Relaxed point defects in TaCsW6S14 (P-6)

Each is one defect in a periodic cell, named by the atoms that it adds and removes. Nearby atoms may have rearranged, and its site needn't be the most stable one. Unless it was free, the lattice is the bulk crystal's, which may come from another functional.

W in place of one S atom (Cs3S41Ta3W19, charge -2), loosely relaxed in r2SCAN+rVV10:
66
Lattice="8.4508 0 -8.9904 -4.2254 7.3186 -8.9904 4.2254 7.3186 8.9904" pbc="T T T"
Ta 4.268 7.332 -17.848
Cs 4.253 7.372 -13.436
S 6.073 2.785 -10.496
S 5.441 5.914 -10.505
S 2.336 6.966 -10.511
S -0.673 8.016 -10.523
S 4.813 9.105 -10.478
S 7.261 11.155 -10.481
W -1.101 6.025 -9.085
W 7.871 3.179 -8.96
W 4.854 4.166 -8.952
W 1.808 5.148 -9.009
W 7.254 6.299 -8.964
Ta 4.179 7.316 -8.934
W 1.092 8.356 -8.938
W 6.643 9.425 -8.932
W 3.576 10.474 -8.932
W 6.048 12.521 -8.913
W -1.351 7.868 -7.656
S 6.078 2.802 -7.387
S 3.042 3.817 -7.424
S 0.05 4.769 -7.446
S 8.481 4.929 -7.426
S 5.458 5.903 -7.388
S 2.263 6.929 -7.4
S 7.856 8.03 -7.404
S 4.809 9.101 -7.371
S 1.704 10.078 -7.403
S 7.287 11.148 -7.373
S 4.222 12.189 -7.369
S 9.123 1.827 -7.264
S -2.925 5.901 -7.252
S 6.609 14.277 -7.349
Cs 4.153 7.222 -4.495
S 3.087 4.016 -1.71
S 4.357 12.054 -1.719
S -0.03 4.907 -1.555
S 5.534 5.906 -1.562
S 2.366 7.028 -1.583
S 4.909 9.053 -1.593
S 1.794 10.113 -1.567
S 7.315 11.13 -1.551
S 0.571 1.778 -1.536
S 6.011 2.746 -1.518
S 8.483 4.861 -1.501
S 10.881 6.956 -1.467
S -0.641 8.046 -1.527
S 7.917 8.005 -1.526
S 1.194 13.217 -1.532
W 2.401 2.362 -0.094
W 4.823 4.204 -0.021
W 1.807 5.286 -0.039
W 7.306 6.278 0.035
Ta 4.251 7.316 -0.022
W 1.192 8.399 0.001
W 6.701 9.397 0.003
W 3.653 10.413 -0.049
W 0.638 11.493 0.032
W 9.682 8.375 0.062
S 3.031 3.951 1.54
S 2.388 6.996 1.546
S 4.872 9.074 1.544
S 5.477 5.904 1.558
S 7.866 8.024 1.596
S 1.862 10.09 1.551
Cs 4.285 7.323 4.516

W in place of one S atom (Cs3S41Ta3W19, charge -4), loosely relaxed in r2SCAN+rVV10:
66
Lattice="8.4508 0 -8.9904 -4.2254 7.3186 -8.9904 4.2254 7.3186 8.9904" pbc="T T T"
Ta 4.229 7.351 -17.92
Cs 4.231 7.451 -13.499
S 5.261 5.826 -10.725
S 2.321 6.914 -10.584
S -0.62 7.96 -10.558
S 4.877 9.114 -10.554
S 6.061 2.793 -10.498
S 7.248 11.145 -10.491
W 6.992 6.293 -9.103
W 4.781 4.18 -8.997
W 1.785 5.175 -8.981
W -1.184 6.264 -8.956
Ta 4.167 7.309 -9.031
W 1.182 8.333 -9.009
W 6.67 9.379 -8.958
W 3.636 10.462 -8.989
W 7.856 3.257 -8.899
W 6.043 12.549 -8.935
W 8.645 5.54 -7.64
S 1.831 10.064 -7.453
S 9.108 1.872 -7.389
S 6.056 2.851 -7.381
S 3.006 3.825 -7.408
S -0.01 4.839 -7.403
S -2.982 5.906 -7.38
S 5.343 5.898 -7.426
S 2.351 6.939 -7.437
S -0.593 8.007 -7.419
S 4.824 9.071 -7.428
S 7.231 11.128 -7.365
S 4.233 12.18 -7.4
S 6.607 14.3 -7.364
S 7.844 7.934 -7.314
Cs 4.124 7.293 -4.446
S 3.155 3.678 -1.731
S 6.092 2.74 -1.578
S 0.004 4.908 -1.554
S 5.49 5.909 -1.559
S 1.786 10.13 -1.591
S 0.605 1.816 -1.511
S 8.492 4.89 -1.533
S 2.331 6.982 -1.51
S 10.838 6.983 -1.497
S -0.562 8.025 -1.522
S 7.842 8.033 -1.51
S 4.806 9.058 -1.519
S 7.207 11.103 -1.546
S 4.181 12.128 -1.513
S 1.218 13.203 -1.493
W 2.017 5.025 -0.09
W 2.491 2.089 -0.016
W 4.882 4.121 -0.039
W 7.283 6.267 0.028
Ta 4.196 7.271 0.03
W 6.619 9.412 0.04
W 9.643 8.39 0.056
W 1.238 8.547 0.087
W 3.509 10.409 0.064
W 0.632 11.44 0.075
S 3.132 3.759 1.567
S 5.476 5.846 1.569
S 2.314 6.88 1.631
S 7.829 8.021 1.597
S 4.812 9.051 1.617
S 1.809 10.153 1.76
Cs 4.173 7.359 4.54

W in place of one S atom (Cs3S41Ta3W19, charge +1, atomic moments summing to 0.9 μB), loosely relaxed in r2SCAN+rVV10:
66
Lattice="8.4508 0 -8.9904 -4.2254 7.3186 -8.9904 4.2254 7.3186 8.9904" pbc="T T T"
Cs 4.191 7.301 -13.466
S 5.971 2.767 -10.568
S 5.424 5.872 -10.57
S 2.383 6.953 -10.506
S -0.582 7.992 -10.525
S 4.838 9.099 -10.516
S 7.247 11.167 -10.509
W 7.838 3.207 -9.081
W 7.289 6.265 -9.084
Ta 8.45 0.032 -8.955
W 4.815 4.154 -8.993
Ta 4.249 7.303 -8.96
W 1.201 8.366 -8.954
W 6.658 9.414 -8.97
W 3.61 10.469 -8.951
W 1.798 5.204 -8.948
W -1.186 6.279 -8.949
W 6.027 12.529 -8.949
S 6.06 2.815 -7.454
S 9.071 1.904 -7.425
S 3.029 3.832 -7.405
S -0.003 4.881 -7.385
S 5.557 5.841 -7.42
S -2.995 5.916 -7.391
S 2.392 6.953 -7.395
S -0.607 8.025 -7.407
S 7.856 7.964 -7.443
S 4.852 9.094 -7.401
S 1.801 10.1 -7.401
S 7.248 11.143 -7.397
S 4.222 12.196 -7.391
S 6.594 14.295 -7.398
W 8.458 4.872 -7.269
Cs 4.208 7.355 -4.473
S -0.001 4.882 -1.712
S 0.643 1.765 -1.575
S 3.065 3.794 -1.584
S 2.377 7.004 -1.566
S -0.592 8.073 -1.59
S 6.046 2.774 -1.521
S 8.449 4.878 -1.516
S 5.456 5.896 -1.525
S 10.825 6.959 -1.522
S 7.823 8.013 -1.52
S 4.827 9.1 -1.513
S 1.812 10.139 -1.525
S 7.212 11.143 -1.526
S 4.221 12.197 -1.514
S 1.23 13.227 -1.513
W 1.752 5.183 -0.092
W 2.448 2.092 -0.006
W 4.825 4.159 0.019
W 7.257 6.274 0.04
Ta 4.203 7.309 0.033
W 1.184 8.391 -0.001
W 9.633 8.373 0.019
W 6.641 9.412 0.041
W 3.602 10.477 0.045
W 0.599 11.497 0.042
S 2.97 3.836 1.538
S 5.446 5.88 1.592
S 2.28 6.912 1.56
S 7.841 8.021 1.593
S 4.823 9.092 1.601
S 1.797 10.099 1.587
Cs 4.254 7.307 4.517

W in place of one S atom (Cs3S41Ta3W19, charge -1, atomic moments summing to 0.7 μB), loosely relaxed in r2SCAN+rVV10:
66
Lattice="8.4508 0 -8.9904 -4.2254 7.3186 -8.9904 4.2254 7.3186 8.9904" pbc="T T T"
Ta 4.252 7.331 -17.89
Cs 4.191 7.349 -13.41
S 6.07 2.79 -10.497
S 5.44 5.914 -10.505
S 2.328 6.965 -10.504
S -0.687 8.011 -10.489
S 4.811 9.103 -10.478
S 7.259 11.151 -10.483
W -1.098 6.012 -9.081
W 7.867 3.184 -8.955
W 4.852 4.167 -8.95
W 1.809 5.141 -9.003
W 7.254 6.299 -8.962
Ta 4.176 7.314 -8.934
W 1.094 8.358 -8.935
W 6.642 9.423 -8.933
W 3.574 10.472 -8.932
W 6.047 12.521 -8.919
W -1.284 7.887 -7.596
S 6.074 2.8 -7.387
S 3.044 3.814 -7.418
S 0.054 4.766 -7.436
S 8.481 4.932 -7.425
S 5.457 5.904 -7.388
S 2.261 6.926 -7.397
S 7.853 8.031 -7.403
S 4.808 9.1 -7.372
S 1.705 10.085 -7.399
S 7.283 11.146 -7.376
S 4.223 12.19 -7.373
S 6.62 14.278 -7.359
S 9.141 1.827 -7.337
S -2.905 5.902 -7.337
Cs 4.165 7.226 -4.492
S 3.086 4.014 -1.698
S 4.351 12.058 -1.709
S 5.534 5.907 -1.56
S 2.367 7.029 -1.581
S 4.908 9.052 -1.59
S 1.797 10.11 -1.562
S 7.315 11.13 -1.551
S 0.573 1.79 -1.543
S 6.01 2.748 -1.514
S -0.027 4.909 -1.55
S 8.48 4.858 -1.5
S 10.868 6.953 -1.484
S -0.641 8.046 -1.527
S 7.913 8.008 -1.526
S 1.199 13.206 -1.54
W 2.399 2.374 -0.089
W 4.824 4.209 -0.015
W 1.812 5.29 -0.035
W 7.307 6.279 0.035
Ta 4.252 7.316 -0.019
W 1.191 8.398 0.003
W 6.7 9.4 0.005
W 3.658 10.414 -0.044
W 0.637 11.485 0.036
W 9.685 8.376 0.056
S 3.036 3.957 1.549
S 2.389 6.998 1.549
S 4.874 9.072 1.548
S 5.482 5.908 1.562
S 7.87 8.025 1.593
S 1.863 10.086 1.555
Cs 4.261 7.32 4.508

W in place of one S atom (Cs3S41Ta3W19, charge -3, atomic moments summing to 0.7 μB), relaxed in r2SCAN+rVV10:
66
Lattice="8.4508 0 -8.9904 -4.2254 7.3186 -8.9904 4.2254 7.3186 8.9904" pbc="T T T"
Cs 4.209 7.468 -13.499
S 5.265 5.826 -10.715
S 2.317 6.913 -10.581
S -0.617 7.954 -10.553
S 6.06 2.795 -10.5
S 4.871 9.109 -10.549
S 7.255 11.146 -10.488
W 6.974 6.301 -9.09
W 4.777 4.179 -8.995
W 1.777 5.178 -8.98
W -1.195 6.253 -8.957
Ta 4.161 7.3 -9.028
W 1.187 8.332 -9.008
W 6.658 9.381 -8.955
W 3.638 10.457 -8.986
Ta 8.458 0.038 -8.934
W 7.85 3.246 -8.917
W 6.043 12.539 -8.936
W 8.652 5.514 -7.578
S 1.834 10.06 -7.45
S 9.11 1.878 -7.396
S 6.051 2.86 -7.386
S 3 3.82 -7.413
S -0.009 4.848 -7.4
S -2.986 5.914 -7.376
S 5.335 5.891 -7.417
S 2.345 6.938 -7.434
S 7.831 7.926 -7.379
S -0.594 8 -7.427
S 4.819 9.066 -7.425
S 7.24 11.129 -7.376
S 4.234 12.179 -7.401
S 6.604 14.302 -7.373
Cs 4.117 7.292 -4.445
S 3.16 3.677 -1.723
S 6.096 2.736 -1.577
S 5.489 5.905 -1.554
S 1.795 10.142 -1.582
S 0.607 1.823 -1.516
S 0.011 4.933 -1.5
S 8.491 4.887 -1.529
S 2.339 6.985 -1.508
S 10.835 6.982 -1.495
S -0.572 8.028 -1.521
S 7.85 8.029 -1.506
S 4.809 9.063 -1.52
S 7.201 11.101 -1.542
S 4.183 12.139 -1.518
S 1.213 13.213 -1.502
W 2.039 5.026 -0.087
W 2.494 2.086 -0.017
W 4.882 4.111 -0.037
W 7.281 6.264 0.03
Ta 4.203 7.277 0.029
W 6.618 9.402 0.041
W 9.646 8.399 0.054
W 1.234 8.548 0.072
W 3.532 10.428 0.06
W 0.638 11.464 0.072
S 3.133 3.753 1.57
S 5.473 5.845 1.568
S 2.313 6.874 1.603
S 7.834 8.019 1.596
S 4.812 9.055 1.612
S 1.813 10.154 1.735
Cs 4.188 7.335 4.534

S in place of one Ta atom (Cs3S43Ta2W18, charge -1), relaxed in r2SCAN+rVV10:
66
Lattice="8.4508 0 -8.9904 -4.2254 7.3186 -8.9904 4.2254 7.3186 8.9904" pbc="T T T"
Cs 4.3 7.165 -13.526
S 2.378 6.955 -10.555
S 4.841 9.102 -10.562
S 6.043 2.776 -10.545
S 5.47 5.889 -10.545
S -0.616 7.998 -10.541
S 7.284 11.158 -10.541
S 7.957 0.577 -8.997
W 7.872 3.193 -8.988
W 4.835 4.164 -8.986
W 1.813 5.196 -8.991
W -1.18 6.258 -8.991
W 7.268 6.279 -8.985
Ta 4.23 7.322 -8.993
W 1.185 8.365 -8.998
W 6.658 9.429 -8.996
W 3.594 10.477 -9.003
W 5.971 12.476 -8.998
S 9.107 1.801 -7.429
S 6.042 2.771 -7.432
S 3.035 3.832 -7.43
S 0.014 4.868 -7.435
S 8.462 4.898 -7.424
S -2.957 5.864 -7.431
S 5.465 5.895 -7.425
S 2.374 6.959 -7.435
S -0.611 8.001 -7.446
S 7.844 8.031 -7.437
S 4.839 9.111 -7.438
S 1.799 10.093 -7.444
S 7.279 11.16 -7.45
S 4.196 12.182 -7.418
S 6.555 14.227 -7.43
Cs 4.192 7.357 -4.502
S 0.653 1.805 -1.564
S 6.021 2.773 -1.566
S 3.03 3.856 -1.583
S 0.009 4.899 -1.56
S 8.423 4.865 -1.593
S 5.461 5.893 -1.571
S 10.78 6.912 -1.571
S 2.379 6.961 -1.562
S -0.604 8.025 -1.552
S 7.826 8.018 -1.563
S 4.853 9.099 -1.565
S 1.83 10.087 -1.555
S 7.263 11.151 -1.557
S 4.238 12.184 -1.554
S 1.267 13.184 -1.558
W 2.474 2.137 -0.002
W 4.82 4.168 -0.009
W 1.813 5.214 0.001
W 7.26 6.263 -0.01
Ta 4.233 7.319 -0.002
W 9.602 8.338 -0.002
W 1.209 8.37 0.002
W 6.655 9.417 0.002
W 3.628 10.457 0.003
W 0.635 11.477 -0.001
S 5.467 5.887 1.549
S 3.038 3.855 1.576
S 2.385 6.961 1.566
S 7.826 8.01 1.555
S 4.852 9.091 1.572
S 1.828 10.089 1.556
Cs 4.312 7.159 4.534

S in place of one Ta atom (Cs3S43Ta2W18, charge -5), loosely relaxed in r2SCAN+rVV10:
66
Lattice="8.4508 0 -8.9904 -4.2254 7.3186 -8.9904 4.2254 7.3186 8.9904" pbc="T T T"
Cs 4.242 7.415 -13.568
S 5.47 5.912 -10.555
S 2.382 6.948 -10.551
S 4.854 9.118 -10.562
S 6.054 2.759 -10.532
S -0.63 8.025 -10.546
S 7.281 11.209 -10.521
W 7.856 3.163 -8.993
W 4.852 4.167 -8.991
W 1.832 5.174 -8.992
W -1.105 6.249 -8.993
W 7.278 6.275 -8.991
Ta 4.228 7.336 -8.991
W 1.172 8.35 -8.993
W 6.674 9.441 -8.989
W 3.642 10.571 -8.989
W 5.76 12.441 -8.988
S 8.26 13.951 -8.988
S 6.056 2.76 -7.45
S 1.822 10.089 -7.453
S 7.283 11.208 -7.457
S 6.55 14.235 -7.456
S 9.075 1.803 -7.437
S 3.055 3.821 -7.425
S 0.033 4.846 -7.418
S 8.456 4.885 -7.433
S -2.921 5.858 -7.438
S 5.471 5.911 -7.428
S 2.378 6.947 -7.435
S -0.63 8.026 -7.44
S 7.854 8.038 -7.426
S 4.855 9.117 -7.415
S 4.128 12.199 -7.283
Cs 4.184 7.366 -4.49
S 8.355 4.881 -1.702
S 1.874 10.086 -1.73
S 0.624 1.803 -1.561
S 3.035 3.849 -1.57
S 0.005 4.886 -1.56
S 5.439 5.896 -1.563
S -0.597 8.04 -1.563
S 7.808 8.003 -1.569
S 4.832 9.098 -1.564
S 7.279 11.137 -1.566
S 4.258 12.163 -1.575
S 1.302 13.176 -1.554
S 6.048 2.773 -1.537
S 10.772 6.915 -1.53
S 2.341 6.995 -1.54
W 2.423 2.124 -0.003
W 4.822 4.175 0.001
W 1.799 5.194 0
W 7.256 6.223 0.003
Ta 4.214 7.328 0.002
W 9.575 8.363 0.001
W 1.224 8.549 0.001
W 6.645 9.417 0.002
W 3.542 10.449 0.001
W 0.778 11.324 0
S 2.342 6.994 1.543
S 3.033 3.846 1.569
S 5.436 5.898 1.568
S 7.809 8.004 1.573
S 4.831 9.097 1.568
S 1.874 10.088 1.731
Cs 4.18 7.38 4.573

One interstitial Cs atom (Cs9S112Ta8W48, charge +1), relaxed in r2SCAN+rVV10:
177
Lattice="-8.4508 -14.6372 0 -16.9015 0 0 0 0 -17.9808" pbc="T T T"
W -17.516 -11.486 -17.977
S -9.654 -3.5 -16.451
S -21.74 -13.936 -16.423
S -13.28 -13.936 -16.43
S -16.28 -12.872 -16.42
S -7.836 -12.851 -16.424
S -19.331 -11.859 -16.433
S -10.865 -11.859 -16.428
S -22.33 -10.8 -16.425
S -13.872 -10.804 -16.426
S -8.451 -9.76 -16.427
S -16.895 -9.744 -16.437
S -19.892 -8.737 -16.411
S -11.434 -8.746 -16.427
S -14.527 -7.678 -16.423
S -6.086 -7.68 -16.431
S -17.51 -6.61 -16.425
S -9.061 -6.619 -16.434
S -12.059 -5.536 -16.428
S -3.608 -5.527 -16.427
S -15.091 -4.539 -16.427
S -6.641 -4.54 -16.43
S -18.099 -3.481 -16.427
S -12.676 -2.442 -16.423
S -4.223 -2.438 -16.428
S -15.662 -1.427 -16.423
S -7.202 -1.417 -16.433
S -10.297 -0.358 -16.415
S -1.854 -0.361 -16.426
Cs -17.476 -11.415 -13.488
Cs -12.665 -7.319 -13.487
Cs -4.395 -7.161 -13.487
Cs -8.917 -1.928 -13.489
Cs -0.007 0 -13.488
S -21.742 -13.934 -10.553
S -16.281 -12.87 -10.557
S -7.837 -12.849 -10.551
S -13.873 -10.801 -10.55
S -19.893 -8.734 -10.564
S -14.528 -7.676 -10.55
S -12.678 -2.441 -10.552
S -15.664 -1.426 -10.552
S -10.3 -0.357 -10.562
S -13.28 -13.934 -10.547
S -19.333 -11.856 -10.544
S -10.866 -11.857 -10.547
S -22.332 -10.798 -10.55
S -8.452 -9.758 -10.547
S -16.896 -9.741 -10.539
S -11.435 -8.744 -10.547
S -6.087 -7.678 -10.543
S -17.511 -6.609 -10.548
S -9.062 -6.617 -10.541
S -12.06 -5.534 -10.547
S -3.609 -5.526 -10.547
S -15.093 -4.538 -10.547
S -6.641 -4.539 -10.545
S -18.1 -3.48 -10.547
S -9.655 -3.499 -10.525
S -4.223 -2.438 -10.547
S -7.202 -1.417 -10.545
S -1.855 -0.36 -10.55
W -19.941 -13.589 -8.997
W -11.484 -13.582 -8.988
W -22.922 -12.534 -8.993
W -14.469 -12.536 -8.993
W -17.518 -11.484 -9
W -9.068 -11.481 -8.989
W -20.527 -10.464 -8.995
W -12.069 -10.474 -8.991
W -15.092 -9.428 -8.988
W -6.651 -9.431 -8.987
W -18.092 -8.352 -8.992
W -9.633 -8.363 -8.985
Ta -12.676 -7.319 -8.987
Ta -4.227 -7.314 -8.991
W -15.711 -6.265 -8.99
W -7.263 -6.264 -8.984
W -18.695 -5.213 -8.989
W -10.25 -5.227 -8.977
W -13.294 -4.164 -8.989
W -4.842 -4.16 -8.987
W -16.295 -3.154 -8.99
W -7.839 -3.153 -8.985
W -10.877 -2.108 -8.992
W -2.421 -2.111 -8.988
W -13.86 -1.042 -8.994
W -5.403 -1.04 -8.987
Ta -8.452 -0.002 -8.99
Ta 0.001 0.001 -8.991
S -21.737 -13.934 -7.437
S -13.285 -13.93 -7.431
S -7.834 -12.85 -7.431
S -16.288 -12.849 -7.437
S -19.319 -11.856 -7.446
S -10.867 -11.857 -7.431
S -22.325 -10.802 -7.433
S -13.875 -10.804 -7.433
S -16.904 -9.759 -7.439
S -8.451 -9.76 -7.426
S -19.89 -8.742 -7.432
S -11.437 -8.747 -7.427
S -14.532 -7.678 -7.427
S -6.081 -7.679 -7.426
S -17.512 -6.613 -7.431
S -9.06 -6.619 -7.423
S -12.066 -5.532 -7.423
S -3.609 -5.53 -7.428
S -15.094 -4.537 -7.432
S -6.642 -4.536 -7.428
S -18.099 -3.48 -7.431
S -9.651 -3.48 -7.432
S -12.677 -2.437 -7.432
S -4.223 -2.437 -7.427
S -15.66 -1.425 -7.431
S -7.209 -1.422 -7.428
S -10.308 -0.358 -7.433
S -1.853 -0.359 -7.428
Cs -16.904 -14.631 -4.498
Cs -12.679 -7.324 -4.497
Cs -4.225 -7.318 -4.496
Cs 0.001 0 -4.497
S -21.736 -13.935 -1.559
S -13.283 -13.932 -1.565
S -7.833 -12.852 -1.564
S -16.287 -12.849 -1.561
S -19.319 -11.857 -1.551
S -10.866 -11.858 -1.563
S -22.324 -10.803 -1.561
S -13.873 -10.804 -1.561
S -16.903 -9.759 -1.555
S -8.45 -9.762 -1.567
S -19.888 -8.742 -1.561
S -11.436 -8.748 -1.566
S -14.532 -7.679 -1.566
S -6.079 -7.68 -1.566
S -17.51 -6.614 -1.561
S -9.059 -6.621 -1.571
S -12.065 -5.534 -1.571
S -3.608 -5.531 -1.565
S -15.093 -4.539 -1.561
S -6.64 -4.539 -1.566
S -18.097 -3.483 -1.562
S -9.65 -3.483 -1.563
S -12.676 -2.44 -1.563
S -4.221 -2.44 -1.568
S -15.659 -1.427 -1.563
S -7.208 -1.425 -1.569
S -10.308 -0.36 -1.564
S -1.852 -0.361 -1.566
W -19.939 -13.591 0
W -11.483 -13.584 -0.007
W -22.921 -12.535 -0.002
W -14.469 -12.537 -0.003
W -9.067 -11.483 -0.005
W -20.526 -10.465 0
W -12.068 -10.476 -0.004
W -15.09 -9.429 -0.006
W -6.65 -9.433 -0.006
W -18.091 -8.353 -0.001
W -9.633 -8.365 -0.008
Ta -12.675 -7.321 -0.007
Ta -4.227 -7.316 -0.002
W -15.71 -6.266 -0.003
W -7.262 -6.266 -0.01
W -18.694 -5.214 -0.004
W -10.249 -5.229 -0.017
W -13.292 -4.166 -0.004
W -4.84 -4.161 -0.007
W -16.294 -3.156 -0.003
W -7.838 -3.155 -0.01
W -10.876 -2.11 -0.004
W -2.42 -2.113 -0.005
W -13.858 -1.044 -0.001
W -5.402 -1.042 -0.009
Ta -16.9 -0.001 -0.004
Ta -8.451 -0.004 -0.008

Ta in place of one W atom (Cs8S112Ta9W47, charge -1), relaxed in r2SCAN+rVV10:
176
Lattice="-8.4508 -14.6372 0 -16.9015 0 0 0 0 -17.9808" pbc="T T T"
S -21.712 -13.958 -16.404
S -13.291 -13.933 -16.422
S -7.872 -12.854 -16.404
S -16.288 -12.849 -16.42
S -19.32 -11.856 -16.426
S -10.879 -11.855 -16.421
S -22.315 -10.765 -16.405
S -13.881 -10.801 -16.422
S -16.903 -9.756 -16.421
S -8.451 -9.754 -16.423
S -19.879 -8.734 -16.42
S -11.438 -8.746 -16.421
S -14.532 -7.678 -16.42
S -6.081 -7.665 -16.418
S -17.509 -6.609 -16.423
S -9.06 -6.615 -16.422
S -12.058 -5.534 -16.42
S -3.609 -5.526 -16.421
S -15.09 -4.538 -16.423
S -6.642 -4.535 -16.421
S -18.099 -3.479 -16.424
S -9.648 -3.485 -16.422
S -12.673 -2.446 -16.419
S -4.228 -2.438 -16.419
S -15.663 -1.429 -16.422
S -7.21 -1.427 -16.42
S -10.298 -0.367 -16.42
S -1.865 -0.363 -16.42
Cs -16.908 -14.635 -13.528
Cs -12.677 -7.319 -13.526
Cs -4.229 -7.328 -13.531
Cs -16.901 -0.002 -13.537
S -16.287 -12.852 -10.552
S -7.836 -12.852 -10.553
S -19.888 -8.744 -10.552
S -11.437 -8.744 -10.552
S -14.531 -7.679 -10.552
S -6.08 -7.68 -10.552
S -12.062 -5.533 -10.552
S -3.611 -5.534 -10.552
S -15.663 -1.425 -10.552
S -7.212 -1.425 -10.552
S -10.306 -0.361 -10.552
S -1.854 -0.361 -10.553
S -21.737 -13.934 -10.547
S -13.286 -13.934 -10.547
S -19.319 -11.858 -10.547
S -10.868 -11.858 -10.547
S -22.326 -10.802 -10.547
S -13.876 -10.802 -10.547
S -16.902 -9.759 -10.549
S -8.451 -9.759 -10.549
S -17.512 -6.616 -10.547
S -9.061 -6.616 -10.547
S -15.094 -4.539 -10.547
S -6.643 -4.539 -10.547
S -18.101 -3.483 -10.547
S -9.65 -3.484 -10.547
S -12.677 -2.44 -10.549
S -4.225 -2.44 -10.549
W -19.937 -13.585 -8.99
W -11.485 -13.585 -8.99
W -22.924 -12.536 -8.99
W -14.473 -12.536 -8.99
W -17.519 -11.483 -8.99
W -9.068 -11.484 -8.99
W -20.522 -10.473 -8.99
W -12.07 -10.474 -8.99
W -15.099 -9.431 -8.99
W -6.648 -9.431 -8.99
W -18.086 -8.362 -8.99
W -9.634 -8.362 -8.99
Ta -12.677 -7.319 -8.99
Ta -4.226 -7.319 -8.99
W -15.711 -6.266 -8.99
W -7.26 -6.267 -8.99
W -18.698 -5.217 -8.99
W -10.247 -5.218 -8.99
W -13.293 -4.165 -8.99
W -4.843 -4.165 -8.99
W -16.296 -3.154 -8.99
W -7.845 -3.155 -8.99
W -10.874 -2.112 -8.99
W -2.423 -2.112 -8.99
W -13.86 -1.043 -8.99
W -5.41 -1.043 -8.99
Ta -8.452 -0.001 -8.99
Ta 0 0 -8.99
S -21.737 -13.934 -7.433
S -13.286 -13.934 -7.433
S -16.287 -12.852 -7.428
S -7.836 -12.852 -7.428
S -19.319 -11.858 -7.433
S -10.868 -11.858 -7.433
S -22.326 -10.802 -7.433
S -13.875 -10.802 -7.433
S -16.902 -9.759 -7.431
S -8.451 -9.759 -7.431
S -19.888 -8.744 -7.429
S -11.437 -8.744 -7.429
S -14.531 -7.679 -7.428
S -6.08 -7.68 -7.428
S -17.512 -6.616 -7.433
S -9.061 -6.616 -7.433
S -12.062 -5.533 -7.428
S -3.611 -5.534 -7.428
S -15.094 -4.539 -7.433
S -6.643 -4.539 -7.433
S -18.101 -3.483 -7.433
S -9.65 -3.484 -7.433
S -12.677 -2.44 -7.431
S -4.226 -2.44 -7.431
S -15.663 -1.425 -7.428
S -7.212 -1.425 -7.429
S -10.306 -0.361 -7.428
S -1.854 -0.36 -7.427
Cs -16.907 -14.635 -4.453
Cs -12.676 -7.32 -4.454
Cs -4.231 -7.328 -4.449
Cs 0.001 0 -4.442
S -21.713 -13.958 -1.577
S -13.291 -13.933 -1.558
S -7.873 -12.854 -1.576
S -16.288 -12.849 -1.56
S -19.32 -11.856 -1.554
S -10.879 -11.855 -1.558
S -22.316 -10.764 -1.575
S -13.88 -10.801 -1.558
S -16.903 -9.756 -1.559
S -8.451 -9.754 -1.556
S -19.879 -8.733 -1.56
S -11.437 -8.746 -1.558
S -14.532 -7.679 -1.56
S -6.081 -7.665 -1.561
S -17.509 -6.609 -1.558
S -9.059 -6.615 -1.557
S -12.058 -5.535 -1.56
S -3.609 -5.526 -1.559
S -15.09 -4.539 -1.558
S -6.642 -4.535 -1.559
S -18.1 -3.479 -1.556
S -9.648 -3.486 -1.558
S -12.673 -2.447 -1.561
S -4.228 -2.438 -1.561
S -15.663 -1.429 -1.559
S -7.21 -1.427 -1.56
S -10.298 -0.367 -1.561
S -1.865 -0.362 -1.56
W -19.923 -13.59 0
W -11.495 -13.582 0.001
Ta -22.92 -12.536 0
W -14.476 -12.535 0
W -17.52 -11.481 0
W -9.086 -11.475 0.001
W -20.514 -10.458 0
W -12.079 -10.475 0.001
W -15.101 -9.43 0
W -6.65 -9.411 0.001
W -18.081 -8.352 0
W -9.634 -8.359 0.001
Ta -12.676 -7.32 0.001
Ta -4.224 -7.313 0.001
W -15.709 -6.262 0
W -7.259 -6.257 0.001
W -18.695 -5.211 0
W -10.243 -5.219 0.001
W -13.288 -4.167 0
W -4.844 -4.159 0
W -16.293 -3.157 0
W -7.844 -3.156 0
W -10.869 -2.119 0
W -2.431 -2.112 0
W -13.855 -1.054 0
W -5.41 -1.043 0
Ta -8.448 -0.002 0
Ta -0.008 -0.009 0
